Relaxed point defects in Mg2Al2Te2Se3 (P-3m1)

Each is one defect in a periodic cell, named by the atoms that it adds and removes. Nearby atoms may have rearranged, and its site needn't be the most stable one. Unless it was free, the lattice is the bulk crystal's, which may come from another functional.

One Se vacancy (Al14Mg14Se20Te14, charge +2), relaxed in r2SCAN+rVV10:
62
Lattice="8.0758 6.9938 0 -2.0189 10.4907 0 0 0 16.5649" pbc="T T T"
Se 2.002 3.446 0.004
Se -0.038 7.036 0.007
Se 4.071 6.994 0.009
Mg 2.019 5.833 1.549
Mg 4.113 9.341 1.574
Mg 1.998 12.748 1.571
Mg 6.006 12.878 1.574
Mg 0.016 2.632 1.762
Mg 5.781 5.685 1.765
Mg 0.25 9.156 1.764
Se 6.15 8.125 2.815
Se -0.074 11.584 2.812
Se 6.034 15.242 2.823
Se 4.041 11.658 2.897
Se 3.868 4.529 2.981
Se -0.028 4.866 2.981
Se 2.213 8.09 2.981
Al 6.084 8.151 5.145
Al -0.009 11.635 5.141
Al 4.047 11.651 5.209
Al 6.058 15.168 5.151
Al 4.009 4.643 5.289
Al 0.014 4.698 5.29
Al 2.059 8.138 5.291
Te 0.008 2.32 6.422
Te 6.061 5.837 6.422
Te -0.009 9.324 6.424
Te 1.99 12.772 6.447
Te 4.097 9.322 6.456
Te 6.033 12.866 6.453
Te 2.024 5.834 6.571
Te 4.033 11.651 9.993
Te 0.023 4.616 10.104
Te 4.066 4.712 10.113
Te 1.958 8.161 10.104
Te 6.065 8.161 10.138
Te -0.006 11.648 10.139
Te 6.046 15.165 10.142
Al 3.996 9.345 11.27
Al 2.046 12.842 11.272
Al 6.043 12.786 11.27
Al -0.002 2.318 11.41
Al 2.008 5.833 11.351
Al 6.063 5.85 11.421
Al -0.028 9.333 11.417
Se 3.842 9.395 13.58
Se 6.083 12.616 13.579
Se 2.188 12.953 13.58
Se 0.023 2.242 13.738
Se 2.014 5.825 13.662
Se -0.096 9.356 13.747
Se 6.127 5.899 13.75
Mg 5.807 8.328 14.794
Mg 0.275 11.795 14.795
Mg 6.036 14.851 14.799
Mg 0.049 4.607 14.987
Mg 4.051 4.73 14.993
Mg 1.945 8.14 14.989
Mg 4.039 11.652 15.012
Se 6.094 10.443 16.554
Se 1.98 10.489 16.553
Se 4.057 14.035 16.556

One Te vacancy (Al14Mg14Se21Te13, charge +2), relaxed in r2SCAN+rVV10:
62
Lattice="8.0758 6.9938 0 -2.0189 10.4907 0 0 0 16.5649" pbc="T T T"
Se 2.026 3.498 0.009
Se 0.006 7.009 0.044
Se 4.018 7.001 0.044
Se 8.069 6.995 0.013
Se 2.024 10.48 0.045
Se 6.055 10.499 0.011
Se 4.034 13.991 0.022
Mg 0.006 2.333 1.316
Mg 2.016 5.838 1.52
Mg 6.064 5.813 1.513
Mg 0.011 9.318 1.524
Mg 4.032 9.319 1.52
Mg 2.028 12.84 1.515
Mg 6.036 12.823 1.512
Se -0.011 4.597 2.877
Se 4.033 4.686 2.945
Se 6.114 8.183 2.883
Se 4.021 11.641 2.946
Se -0.044 11.69 2.884
Se 6.075 15.144 2.945
Se 2.018 8.156 3.077
Al 0.026 5.295 4.99
Al 5.47 7.844 4.985
Al 0.565 11.348 4.995
Al 4.02 4.612 5.224
Al 4.121 11.667 5.223
Al 6.015 15.216 5.223
Al 1.998 8.161 5.376
Te 6.013 5.851 6.539
Te 2.048 12.805 6.543
Te 6.103 12.844 6.54
Te 2.006 5.756 6.587
Te 4.083 9.347 6.578
Te -0.069 9.398 6.576
Te 0.002 4.648 10.11
Te 4.04 4.658 10.117
Te 2.022 8.161 10.117
Te 6.067 8.166 10.112
Te -0.004 11.664 10.111
Te 4.044 11.654 10.112
Te 6.055 15.152 10.116
Al -0.004 2.333 11.377
Al 2.008 5.828 11.364
Al 6.051 5.839 11.364
Al -0.004 9.335 11.363
Al 4.039 9.324 11.365
Al 2.014 12.818 11.362
Al 6.059 12.821 11.362
Se 0.001 2.334 13.676
Se 2.024 5.838 13.667
Se 6.058 5.829 13.668
Se 0.004 9.321 13.666
Se 4.03 9.328 13.668
Se 2.022 12.825 13.666
Se 6.056 12.827 13.666
Mg 0.007 4.678 14.954
Mg 4.042 4.669 14.962
Mg 2.02 8.162 14.984
Mg 6.043 8.161 14.956
Mg 0.01 11.647 14.955
Mg 4.033 11.659 14.962
Mg 6.061 15.15 14.965

One Te vacancy (Al14Mg14Se21Te13, charge -2), loosely relaxed in r2SCAN+rVV10:
62
Lattice="8.0758 6.9938 0 -2.0189 10.4907 0 0 0 16.5649" pbc="T T T"
Se 4.085 7.011 0.004
Mg 0.056 2.329 1.603
Mg 2.062 5.829 1.634
Mg 0.031 9.326 1.611
Mg 2.074 12.838 1.629
Mg 6.083 12.794 1.628
Mg 6.136 5.886 1.674
Mg 4.122 9.328 1.691
Se 0.076 11.637 2.848
Se 0.024 4.67 2.885
Se 4.101 4.692 2.923
Se 2.052 8.15 2.918
Se 6.101 15.137 2.935
Se 6.176 8.213 2.95
Se 4.044 11.659 2.96
Al -0.553 11.595 5.144
Al -0.463 4.246 5.178
Al 6.909 8.668 5.204
Al 4.003 4.729 5.26
Al 2.021 8.046 5.253
Al 3.808 11.604 5.295
Al 6.001 15.182 5.269
Te 1.764 5.635 6.356
Te 6.075 6.05 6.369
Te 4.091 9.246 6.392
Te 0.016 9.274 6.45
Te 1.716 12.84 6.369
Te 5.844 12.846 6.468
Te -0.003 4.651 10.092
Te 4.038 4.667 10.062
Te 2.018 8.154 10.06
Te 6.069 8.171 10.076
Te -0.011 11.665 10.083
Te 4.025 11.659 10.063
Te 6.053 15.153 10.068
Al 2.019 5.837 11.346
Al 6.05 5.833 11.335
Al -0.004 9.324 11.334
Al 4.026 9.33 11.328
Al 2.012 12.833 11.342
Al 6.038 12.827 11.338
Al -0.009 2.332 11.369
Se 2.046 5.84 13.642
Se 6.072 5.831 13.631
Se 0.025 9.325 13.626
Se 4.056 9.323 13.621
Se 2.04 12.833 13.637
Se 6.073 12.829 13.632
Se 0.023 2.339 13.66
Mg 0.021 4.677 15.041
Mg 4.069 4.672 15.046
Mg 2.049 8.172 15.042
Mg 6.072 8.163 15.033
Mg 0.036 11.65 15.037
Mg 4.058 11.652 15.03
Mg 6.08 15.156 15.025
Se 2.053 3.516 16.536
Se 0.021 7.003 16.542
Se -1.998 10.47 16.513
Se 2.05 10.484 16.533
Se 6.052 10.509 16.523
Se 4.062 13.983 16.56

One Te vacancy (Al14Mg14Se21Te13, charge +1, atomic moments summing to 0.4 μB), relaxed in r2SCAN+rVV10:
62
Lattice="8.0758 6.9938 0 -2.0189 10.4907 0 0 0 16.5649" pbc="T T T"
Se 0.003 7.009 0.039
Se 4.019 6.989 0.035
Se 8.058 6.981 0.005
Se 2.031 10.471 0.003
Se 6.057 10.485 0.023
Se 4.024 13.974 0.016
Mg 0.022 2.302 1.38
Mg 2.019 5.812 1.533
Mg 6.05 5.786 1.535
Mg 3.997 9.312 1.539
Mg 1.988 12.789 1.547
Mg 6.028 12.828 1.53
Mg 0.021 9.351 1.554
Se -0.019 4.598 2.87
Se 4.027 4.646 2.931
Se 6.082 8.165 2.878
Se 4.022 11.631 2.948
Se -0.05 11.673 2.909
Se 6.067 15.151 2.933
Se 2.003 8.117 3.036
Al 1.011 11.068 4.831
Al 0.041 5.318 4.989
Al 5.55 7.899 5.037
Al 3.975 4.622 5.222
Al 4.013 11.671 5.247
Al 6.036 15.238 5.224
Al 1.975 8.418 5.344
Te 6.006 5.83 6.523
Te 2.016 5.894 6.522
Te 6.079 12.847 6.479
Te 4.15 9.386 6.622
Te -0.164 9.451 6.613
Te 2.002 12.858 6.55
Te -0.007 4.662 10.098
Te 4.028 4.667 10.102
Te 2.018 8.16 10.098
Te 6.067 8.152 10.111
Te -0.007 11.662 10.102
Te 4.04 11.655 10.109
Te 6.049 15.152 10.11
Al -0.005 2.341 11.375
Al 2.002 5.832 11.365
Al 6.044 5.827 11.375
Al -0.01 9.333 11.362
Al 4.034 9.322 11.365
Al 2.008 12.826 11.363
Al 6.053 12.822 11.374
Se -0.002 2.333 13.671
Se 2.012 5.832 13.667
Se 6.056 5.827 13.675
Se -0.004 9.322 13.663
Se 4.036 9.318 13.665
Se 2.02 12.82 13.663
Se 6.053 12.814 13.675
Mg -0.001 4.668 14.984
Mg 4.037 4.664 14.977
Mg 2.015 8.158 15.001
Mg 6.05 8.158 14.98
Mg 0.003 11.649 14.966
Mg 4.028 11.645 14.987
Mg 6.058 15.141 14.99
Se 2.017 3.492 16.56

One Te vacancy (Al14Mg14Se21Te13, charge -1, atomic moments summing to 0.4 μB), loosely relaxed in r2SCAN+rVV10:
62
Lattice="8.0758 6.9938 0 -2.0189 10.4907 0 0 0 16.5649" pbc="T T T"
Se 4.073 7.012 0.013
Se 2.022 10.492 -0.001
Se 4.047 13.985 0.002
Mg 0.02 2.326 1.552
Mg 2.048 5.826 1.602
Mg 6.114 5.863 1.628
Mg 0.008 9.321 1.594
Mg 4.086 9.333 1.64
Mg 2.039 12.845 1.605
Mg 6.057 12.789 1.601
Se 0.006 4.646 2.894
Se 4.083 4.697 2.921
Se 2.035 8.15 2.913
Se 6.141 8.203 2.936
Se 0.018 11.653 2.888
Se 4.013 11.657 2.948
Se 6.086 15.119 2.923
Al -0.291 4.253 5.18
Al 4.042 4.753 5.241
Al 2.022 8.075 5.227
Al 6.706 8.592 5.202
Al -0.441 11.7 5.181
Al 6.056 15.128 5.242
Al 3.86 11.606 5.27
Te 1.818 5.659 6.386
Te 6.142 6.019 6.382
Te 4.128 9.238 6.397
Te 0.01 9.327 6.447
Te 1.799 12.868 6.405
Te 5.938 12.772 6.458
Te -0.002 4.654 10.099
Te 4.043 4.67 10.076
Te 2.02 8.159 10.073
Te 6.067 8.173 10.092
Te -0.009 11.664 10.094
Te 4.029 11.66 10.069
Te 6.058 15.151 10.078
Al 6.055 5.834 11.344
Al -0.004 9.324 11.344
Al 4.026 9.335 11.343
Al 2.016 12.833 11.346
Al 6.041 12.827 11.345
Al -0.006 2.337 11.378
Al 2.02 5.837 11.351
Se 2.039 5.84 13.65
Se 6.069 5.832 13.641
Se 0.017 9.323 13.641
Se 4.044 9.329 13.64
Se 2.032 12.832 13.644
Se 6.067 12.83 13.642
Se 0.015 2.339 13.672
Mg 0.014 4.679 15.022
Mg 4.061 4.671 15.025
Mg 2.037 8.169 15.032
Mg 6.06 8.161 15.018
Mg 0.027 11.651 15.021
Mg 4.048 11.66 15.017
Mg 6.071 15.155 15.014
Se -2.007 10.472 16.534
Se 6.042 10.507 16.538
Se 2.045 3.514 16.552
Se 0.014 6.99 16.561

One Mg vacancy (Al14Mg13Se21Te14, charge -2), relaxed in r2SCAN+rVV10:
62
Lattice="8.0758 6.9938 0 -2.0189 10.4907 0 0 0 16.5649" pbc="T T T"
Se 4.04 13.991 0.013
Mg 1.969 5.766 1.587
Mg 6.097 5.899 1.572
Mg 4.116 9.315 1.585
Mg -0.032 9.408 1.587
Mg 1.944 12.828 1.571
Mg 6.092 12.758 1.57
Se -0.007 4.584 2.875
Se 4.068 4.687 2.912
Se 2.015 8.161 2.883
Se 6.127 8.2 2.881
Se -0.069 11.71 2.874
Se 4.005 11.669 2.912
Se 6.062 15.122 2.911
Al 0.009 4.666 5.13
Al 6.066 8.159 5.135
Al 0.013 11.66 5.128
Al 4.048 4.669 5.202
Al 2.027 8.159 5.175
Al 4.042 11.66 5.202
Al 6.066 15.154 5.202
Te 0.007 2.339 6.443
Te 2.012 5.834 6.447
Te 0.009 9.338 6.442
Te 4.041 9.321 6.444
Te 6.058 5.843 6.454
Te 2.011 12.827 6.456
Te 6.068 12.823 6.452
Te -0.007 4.655 10.102
Te 4.034 4.659 10.09
Te 2.015 8.163 10.07
Te 6.06 8.163 10.102
Te -0.006 11.665 10.101
Te 4.045 11.656 10.086
Te 6.053 15.159 10.092
Al -0.009 2.335 11.393
Al 2.007 5.841 11.358
Al 6.037 5.831 11.364
Al -0.002 9.331 11.359
Al 4.023 9.324 11.359
Al 2.021 12.817 11.364
Al 6.051 12.837 11.366
Se 2.003 5.838 13.638
Se 6.041 5.845 13.645
Se 0.012 9.344 13.639
Se 4.043 9.316 13.64
Se 2.018 12.808 13.645
Se 6.075 12.836 13.647
Se -0.001 2.338 13.68
Mg 4.046 4.665 15.043
Mg 2.019 8.164 15.031
Mg 4.038 11.667 15.045
Mg 6.052 15.155 15.044
Mg 0.004 4.631 15.123
Mg 6.086 8.186 15.123
Mg -0.035 11.68 15.125
Se 2.141 3.573 16.495
Se 5.939 10.559 16.497
Se 6.056 17.354 16.493
Se 0.025 6.973 16.558
Se 4.048 7.029 16.562
Se 1.985 10.483 16.56

One Mg vacancy (Al14Mg13Se21Te14, charge -1, atomic moments summing to 0.6 μB), relaxed in r2SCAN+rVV10:
62
Lattice="8.0758 6.9938 0 -2.0189 10.4907 0 0 0 16.5649" pbc="T T T"
Se 0.026 6.952 0.017
Se 4.066 7.026 0.016
Se 1.985 10.478 0.005
Se 4.052 13.993 0.012
Mg 6.113 5.898 1.545
Mg 6.031 12.775 1.55
Mg 1.976 5.757 1.564
Mg 4.068 9.344 1.567
Mg -0.029 9.43 1.594
Mg 1.934 12.844 1.576
Se -0.064 4.589 2.883
Se 4.065 4.726 2.917
Se 1.986 8.147 2.897
Se 6.106 8.258 2.881
Se 3.964 11.681 2.921
Se -0.126 11.763 2.878
Se 6.059 15.143 2.919
Al 0.004 11.673 5.141
Al -0.017 4.663 5.167
Al 4.037 4.678 5.213
Al 2.013 8.164 5.196
Al 6.056 8.182 5.162
Al 4.022 11.671 5.216
Al 6.059 15.164 5.214
Te -0.007 2.344 6.469
Te 1.993 5.834 6.452
Te 6.051 5.858 6.455
Te 4.028 9.332 6.455
Te -0.002 9.354 6.451
Te 1.997 12.84 6.465
Te 6.047 12.831 6.465
Te 0.005 4.65 10.102
Te 4.041 4.652 10.094
Te 2.024 8.155 10.073
Te 6.068 8.161 10.101
Te 0 11.658 10.104
Te 4.052 11.651 10.085
Te 6.061 15.154 10.092
Al -0.001 2.331 11.385
Al 2.016 5.836 11.356
Al 6.047 5.828 11.357
Al 0.007 9.322 11.354
Al 4.031 9.32 11.353
Al 2.029 12.81 11.358
Al 6.06 12.829 11.357
Se 2.03 5.821 13.646
Se 6.064 5.83 13.646
Se 0.032 9.317 13.643
Se 4.063 9.3 13.641
Se 2.044 12.788 13.646
Se 6.099 12.818 13.645
Se 0.025 2.32 13.68
Mg 4.067 4.64 15.009
Mg 2.044 8.151 15.011
Mg 4.067 11.647 15.015
Mg 6.072 15.139 15.012
Mg 0.02 4.621 15.089
Mg 6.1 8.171 15.084
Mg -0.004 11.655 15.077
Se 2.152 3.57 16.502
Se 5.947 10.549 16.507
Se 6.069 17.347 16.501

One Al vacancy (Al13Mg14Se21Te14, charge -3), loosely relaxed in r2SCAN+rVV10:
62
Lattice="8.0758 6.9938 0 -2.0189 10.4907 0 0 0 16.5649" pbc="T T T"
Se 0.002 7.02 0.042
Se 4.015 6.977 0.042
Se 2.043 10.477 0.043
Se 4.037 13.986 0.027
Se 2.035 3.501 0.056
Se 6.045 10.503 0.058
Se 6.052 17.466 0.056
Mg 0.001 2.329 1.538
Mg 2.024 5.832 1.518
Mg 6.05 5.834 1.525
Mg 0.007 9.317 1.515
Mg 4.033 9.323 1.515
Mg 2.016 12.807 1.525
Mg 6.071 12.821 1.525
Se 4.046 4.655 2.945
Se 2.022 8.156 2.949
Se 4.04 11.658 2.943
Se 6.055 15.145 2.943
Se 0.009 4.662 2.952
Se 6.051 8.158 2.951
Se 0.002 11.645 2.951
Al 0.015 4.657 5.246
Al 4.055 4.66 5.237
Al 2.03 8.153 5.242
Al 6.067 8.157 5.245
Al 0.009 11.65 5.244
Al 4.046 11.655 5.235
Al 6.068 15.142 5.235
Te 0.005 2.329 6.507
Te 2.029 5.826 6.514
Te 6.066 5.825 6.507
Te 0.003 9.319 6.508
Te 4.04 9.328 6.509
Te 2.026 12.822 6.507
Te 6.059 12.819 6.508
Te -0.006 4.614 10.104
Te 6.082 8.175 10.103
Te -0.025 11.677 10.1
Te 4.037 4.645 10.173
Te 2.013 8.16 10.189
Te 4.057 11.664 10.177
Te 6.039 15.163 10.178
Al 1.914 5.77 11.316
Al 6.034 5.945 11.329
Al 4.125 9.272 11.322
Al -0.014 9.441 11.321
Al 1.925 12.763 11.329
Al 6.157 12.775 11.333
Se -0.005 2.331 13.516
Se 2.003 5.835 13.656
Se 6.036 5.828 13.667
Se 0.011 9.34 13.66
Se 4.035 9.311 13.663
Se 2.023 12.811 13.667
Se 6.064 12.84 13.671
Mg -0.001 4.479 14.806
Mg 6.214 8.249 14.807
Mg -0.163 11.755 14.809
Mg 4.018 4.666 14.94
Mg 4.044 11.643 14.939
Mg 6.067 15.17 14.938
Mg 2.016 8.159 14.954

One Al vacancy (Al13Mg14Se21Te14, charge -2, atomic moments summing to 0.6 μB), loosely relaxed in r2SCAN+rVV10:
62
Lattice="8.0758 6.9938 0 -2.0189 10.4907 0 0 0 16.5649" pbc="T T T"
Se 2.01 3.484 0.025
Se -0.008 7.028 0.031
Se 4.005 6.974 0.029
Se 8.068 6.992 0.034
Se 2.045 10.483 0.029
Se 6.051 10.496 0.03
Se 4.033 13.988 0.017
Mg 2.017 5.835 1.522
Mg 6.045 5.835 1.529
Mg 0.005 9.322 1.524
Mg 4.022 9.321 1.524
Mg 2.014 12.801 1.531
Mg 6.067 12.828 1.533
Mg 0 2.324 1.552
Se 0.005 4.662 2.93
Se 4.036 4.65 2.925
Se 2.016 8.157 2.941
Se 6.047 8.16 2.93
Se 0.001 11.646 2.939
Se 4.045 11.657 2.932
Se 6.05 15.155 2.932
Al 0.016 4.658 5.225
Al 4.051 4.653 5.219
Al 2.03 8.153 5.234
Al 6.066 8.156 5.224
Al 0.016 11.648 5.234
Al 4.049 11.654 5.226
Al 6.073 15.15 5.225
Te 0.004 2.33 6.483
Te 2.029 5.822 6.498
Te 6.06 5.827 6.489
Te 0.007 9.321 6.501
Te 4.044 9.324 6.499
Te 2.028 12.823 6.497
Te 6.066 12.821 6.49
Te -0.019 4.544 10.131
Te 0.017 11.698 10.068
Te 4.081 4.699 10.166
Te 1.994 8.1 10.173
Te 6.151 8.259 10.183
Te 4.043 11.643 10.159
Te 6.071 15.154 10.171
Al 0.006 9.458 11.33
Al 1.958 12.791 11.333
Al 1.945 5.724 11.367
Al 6.099 5.943 11.377
Al 4.074 9.273 11.35
Al 6.116 12.761 11.356
Se -0.017 2.32 13.435
Se 1.982 5.812 13.683
Se 6.049 5.841 13.691
Se 0.014 9.347 13.655
Se 4.019 9.301 13.672
Se 2.019 12.828 13.658
Se 6.054 12.836 13.676
Mg -0.034 4.459 14.849
Mg -0.175 11.762 14.816
Mg 6.214 8.27 14.851
Mg 4.021 4.67 14.976
Mg 2.004 8.159 14.99
Mg 4.02 11.645 14.962
Mg 6.075 15.17 14.972

One interstitial Se atom (Al14Mg14Se22Te14, charge -2), loosely relaxed in r2SCAN+rVV10:
64
Lattice="8.0758 6.9938 0 -2.0189 10.4907 0 0 0 16.5649" pbc="T T T"
Se 0.001 0.005 0.062
Mg 6.166 12.511 1.547
Mg 2.249 13.071 1.546
Mg 2.014 5.82 1.566
Mg 3.702 9.378 1.561
Mg 0.034 2.122 1.793
Mg 6.192 5.95 1.767
Mg -0.212 9.41 1.81
Se 5.65 8.39 2.822
Se 0.439 11.882 2.819
Se 6.003 14.687 2.81
Se 0.11 4.501 2.945
Se 4.105 4.832 2.944
Se 1.808 8.129 2.943
Se 4.046 11.648 2.891
Se -1.989 10.502 4.078
Al 6.212 8.074 5.127
Al -0.115 11.575 5.134
Al 6.067 15.324 5.125
Al 4.048 11.654 5.199
Al -0.019 4.649 5.261
Al 4.065 4.646 5.257
Al 2.028 8.191 5.256
Te 2.02 5.833 6.449
Te 4.101 9.309 6.402
Te 1.983 12.784 6.409
Te 6.043 12.897 6.4
Te 0.006 2.433 6.618
Te 5.971 5.784 6.611
Te 0.094 9.277 6.63
Te 4.031 11.66 10.047
Te -0.006 4.666 10.084
Te 4.031 4.668 10.086
Te 2.013 8.163 10.084
Te 6.056 8.163 10.076
Te -0.011 11.656 10.079
Te 6.051 15.162 10.08
Al 2.006 5.836 11.343
Al 4.03 9.335 11.325
Al 2.007 12.823 11.325
Al 6.039 12.83 11.326
Al -0.01 2.337 11.352
Al 6.046 5.84 11.352
Al -0.014 9.331 11.353
Se -0.008 2.309 13.647
Se 2.012 5.83 13.625
Se 6.078 5.842 13.648
Se -0.022 9.347 13.649
Se 4.025 9.322 13.612
Se 2.017 12.834 13.612
Se 6.06 12.82 13.613
Mg 0.008 4.656 15.027
Mg 4.031 4.677 15.02
Mg 2.003 8.152 15.025
Mg 6.007 8.161 15.036
Mg 0.019 11.701 15.04
Mg 4.035 11.654 15.006
Mg 6.082 15.118 15.035
Se 2.04 3.529 16.524
Se 0.01 6.957 16.527
Se 4.001 6.99 16.526
Se 2.009 10.484 16.468
Se 6.063 10.477 16.473
Se 4.042 14 16.461

One interstitial Se atom (Al14Mg14Se22Te14, charge -1, atomic moments summing to 0.6 μB), relaxed in r2SCAN+rVV10:
64
Lattice="8.0758 6.9938 0 -2.0189 10.4907 0 0 0 16.5649" pbc="T T T"
Se -0.001 0.009 0.07
Mg 3.836 9.344 1.444
Mg 6.197 12.536 1.546
Mg 0.129 2.239 1.64
Mg 2.053 5.816 1.576
Mg 2.26 12.992 1.57
Mg 6.181 5.861 1.655
Mg -0.097 9.348 1.693
Se 0.389 11.814 2.805
Se 6.063 14.726 2.803
Se 1.944 8.141 2.911
Se 4.101 11.576 2.892
Se 0.14 4.534 2.952
Se 4.138 4.794 2.954
Se 5.816 8.4 2.97
Se 7.955 7.039 4.108
Al -0.186 11.674 5.108
Al 5.939 15.271 5.117
Al 1.999 8.196 5.225
Al 4.006 11.646 5.201
Al -0.061 4.678 5.257
Al 4.014 4.666 5.268
Al 6.15 8.109 5.355
Te 1.935 12.784 6.393
Te 5.985 12.887 6.414
Te 1.97 5.862 6.455
Te -0.015 9.326 6.49
Te 4.008 9.342 6.482
Te -0.009 2.487 6.673
Te 5.921 5.755 6.674
Te -0.009 4.673 10.105
Te 4.017 4.664 10.095
Te 2.003 8.168 10.086
Te 6.047 8.165 10.09
Te -0.014 11.656 10.08
Te 4.032 11.666 10.06
Te 6.051 15.151 10.092
Al -0.011 2.337 11.349
Al 2.005 5.843 11.347
Al 6.041 5.833 11.345
Al 4.02 9.341 11.327
Al 2.003 12.821 11.326
Al 6.036 12.825 11.346
Al -0.021 9.334 11.354
Se 0.003 2.316 13.649
Se 2.037 5.837 13.637
Se 6.086 5.83 13.644
Se 4.037 9.315 13.62
Se 2.022 12.831 13.617
Se 6.068 12.81 13.639
Se -0.018 9.34 13.653
Mg 0.03 4.661 15
Mg 4.053 4.665 14.998
Mg 6.039 8.148 14.998
Mg 2.011 8.158 15.001
Mg 4.033 11.649 14.98
Mg 0.026 11.689 15.008
Mg 6.086 15.118 15.02
Se 2.034 3.527 16.53
Se 0.025 6.958 16.534
Se 6.057 10.445 16.515
Se 2.012 10.482 16.479
Se 4.039 13.992 16.485
Se 4.055 6.996 16.56

One interstitial Te atom (Al14Mg14Se21Te15, charge -2), relaxed in r2SCAN+rVV10:
64
Lattice="8.0758 6.9938 0 -2.0189 10.4907 0 0 0 16.5649" pbc="T T T"
Se 6.051 10.449 0.025
Se 1.99 10.516 0.031
Se 4.08 14.006 0.038
Mg 2.025 5.827 1.44
Mg 4.097 9.33 1.546
Mg 2.003 12.768 1.547
Mg -0.005 2.326 1.572
Mg 6.07 5.827 1.581
Mg 0.008 9.328 1.581
Mg 6.027 12.871 1.554
Se 3.979 4.609 2.743
Se -0.009 4.74 2.74
Se 2.106 8.125 2.75
Se 6.075 8.147 2.915
Se -0.012 11.655 2.907
Se 4.044 11.655 2.915
Se 6.073 15.177 2.931
Al 3.959 4.628 5.034
Al -0.019 4.76 5.03
Al 2.137 8.156 5.04
Al 6.104 8.168 5.23
Al 0.008 11.662 5.219
Al 4.05 11.673 5.222
Al 6.057 15.208 5.249
Te 0.023 2.506 6.326
Te 2.004 5.846 6.337
Te 5.903 5.774 6.326
Te 0.159 9.276 6.324
Te 4.073 9.332 6.438
Te 2.015 12.844 6.432
Te 6.063 12.861 6.44
Te -2.018 10.491 8.281
Te -0.001 4.626 10.115
Te 4.049 4.641 10.124
Te 1.991 8.155 10.118
Te 5.902 8.21 10.232
Te 4.06 11.639 10.219
Te 0.163 11.711 10.229
Te 6.04 14.98 10.232
Al 0.007 2.277 11.305
Al 2.014 5.813 11.337
Al 6.055 5.825 11.339
Al -0.041 9.318 11.326
Al 3.926 9.331 11.517
Al 6.081 12.726 11.525
Al 2.106 12.858 11.522
Se -0.013 2.307 13.623
Se 2.016 5.83 13.644
Se -0.015 9.339 13.642
Se 6.073 5.829 13.651
Se 3.954 9.359 13.807
Se 6.07 12.746 13.815
Se 2.081 12.876 13.813
Mg 0.033 4.613 15.003
Mg 4.057 4.716 15.01
Mg 1.962 8.156 15.011
Mg 6.052 8.157 14.976
Mg -0.01 11.659 14.975
Mg 6.066 15.159 14.986
Mg 4.035 11.659 15.116
Se 1.98 3.479 16.519
Se 0.009 7.036 16.533
Se 4.07 6.97 16.526
Se 0.001 0.001 16.56

One interstitial Te atom (Al14Mg14Se21Te15, charge -1, atomic moments summing to 0.6 μB), loosely relaxed in r2SCAN+rVV10:
64
Lattice="8.0758 6.9938 0 -2.0189 10.4907 0 0 0 16.5649" pbc="T T T"
Se 6.047 10.449 0.009
Se 2.013 10.503 0.026
Se 4.072 14.003 0.035
Mg 2.019 5.855 1.466
Mg 4.066 9.343 1.548
Mg 2.011 12.787 1.539
Mg 6.024 12.874 1.546
Mg -0.012 2.339 1.551
Mg 6.06 5.833 1.565
Mg -0.003 9.334 1.571
Se 3.974 4.632 2.76
Se -0.017 4.747 2.754
Se 2.068 8.162 2.819
Se 6.053 8.169 2.887
Se -0.02 11.679 2.883
Se 4.037 11.674 2.917
Se 6.052 15.19 2.918
Al 3.875 4.693 5.042
Al -0.093 4.846 5.035
Al 2.1 8.205 5.107
Al 6.033 8.242 5.187
Al 3.994 11.746 5.216
Al -0.042 11.756 5.183
Al 5.974 15.258 5.22
Te -0.05 2.578 6.287
Te 5.824 5.854 6.293
Te 0.056 9.37 6.316
Te 1.931 5.901 6.374
Te 1.955 12.912 6.435
Te 4.022 9.407 6.455
Te 5.999 12.933 6.451
Te -2.013 10.486 8.283
Te 0.063 4.55 10.107
Te 4.106 4.572 10.124
Te 2.036 8.079 10.1
Te 6.005 8.117 10.241
Te 4.13 11.584 10.181
Te 0.241 11.631 10.262
Te 6.113 14.912 10.268
Al 0.09 2.225 11.337
Al 2.068 5.74 11.344
Al 6.104 5.73 11.372
Al 0.028 9.245 11.37
Al 3.959 9.28 11.45
Al 6.154 12.643 11.517
Al 2.187 12.792 11.514
Se 0.008 2.295 13.639
Se 2.024 5.811 13.644
Se 6.082 5.806 13.672
Se 0.008 9.317 13.67
Se 3.993 9.324 13.738
Se 6.078 12.741 13.799
Se 2.088 12.853 13.796
Mg 0.036 4.611 15.011
Mg 4.052 4.698 15.018
Mg 1.995 8.143 15.009
Mg 6.064 8.151 14.986
Mg 0.001 11.653 14.991
Mg 6.073 15.146 15.007
Mg 4.043 11.631 15.09
Se 1.99 3.482 16.521
Se 0.014 7.036 16.548
Se 4.048 6.983 16.53
Se -2.016 10.491 16.561
